Trigonal LaRuBiO6 from first principles

This crystal was built from LaIrSbO6 (P312; itself a constructed crystal) by replacing Sb by Bi, then replacing Ir by Ru.

Structure relaxed by r2SCAN in our DFT code. Relaxed separately: the hybrid HSE06 (our DFT code), PBEsol (our DFT code) and the machine-learned potential MACE-MPA-0.

Computing times, on virtual CPUs of a shared Intel Xeon server
Method | k-points | One run
r2SCAN (our DFT code) | 6×6×6 | 2.3 min on 2 CPUs
PBEsol (our DFT code) | 6×6×6 | 2.4 min on 1 CPU
OFR2 (VASP) | 6×6×6 | not given
r2SCAN+rVV10 (our DFT code) | 6×6×6 | 2.3 min on 2 CPUs
HSE06 (our DFT code) | 6×6×6 | 3.7 min on 8 CPUs
MACE-MPA-0 | n/a | under 1 s on 1 CPU
PBEsol+DMFT (w2dynamics) | 8×8×8 | not given
One run is the wall time to compute the 9-atom cell from scratch, at fixed geometry with those k-points, plus any analysis of its bands, orbitals and charges, which differs between methods. DMFT's k-points and times are for primitive cells, which can have fewer atoms, and one run covers its bands and all the iterations of its loop.

Spin-orbit coupling is left out of the properties listed below, though the crystal holds Bi. Bulk LaRuBiO6 was computed with parallel spins. At its relaxed geometry under PBEsol, the lower of two antiparallel starts ends about 120 meV per magnetic atom higher, and no other order was tried.

The crystal is trigonal (P312). Its primitive cell in extended XYZ format, in Å:
9
Lattice="5.481 0 0 -2.7405 4.7467 0 0 0 5.0793" pbc="T T T"
O -0.846 1.784 1.446
O 1.619 3.122 1.446
O -0.773 4.588 1.446
O 0.773 4.588 3.634
O 0.846 1.784 3.634
O -1.619 3.122 3.634
Bi 2.74 1.582 2.54
La 0 0 0
Ru 0 3.164 2.54

La has 6 O at 2.45 Å; Bi has 6 O at 2.20 Å; Ru has 6 O at 1.95 Å.

At 0 K, r2SCAN finds no imaginary vibration at the zone centre.

Band gap (eV): r2SCAN gives 0.84, HSE06 gives 1.33, PBEsol gives 0.24
Formation energy (eV/atom): r2SCAN gives −1.858, HSE06 gives −1.682, PBEsol gives −1.738, MACE-MPA-0 gives −1.836
Spin moment per atom (μB): r2SCAN gives 0.22, HSE06 gives 0.22, PBEsol gives 0.22
Volume per atom (Å³): r2SCAN gives 14.68, HSE06 gives 14.54, PBEsol gives 14.50, MACE-MPA-0 gives 15.13
Bulk modulus (GPa): PBEsol gives 124, MACE-MPA-0 gives 107
Shear modulus (GPa): PBEsol gives 47, MACE-MPA-0 gives 33

In r2SCAN the valence edge is mainly O p and Ru d; the conduction edge is mainly Ru d. Dynamical mean-field theory (PBEsol+DMFT in w2dynamics; U = 4.8 eV and J = 0.62 eV on Ru d; a static U of 8 eV on O p; no 4f states) describes the paramagnet at 600 K. Such results depend on U and J, and some true Mott insulators stay metals. The paramagnet is a bad metal, in which d electrons of Ru scatter too strongly to form quasiparticles, so it has no mass enhancement. It has unscreened d moments of up to 1.5 μB.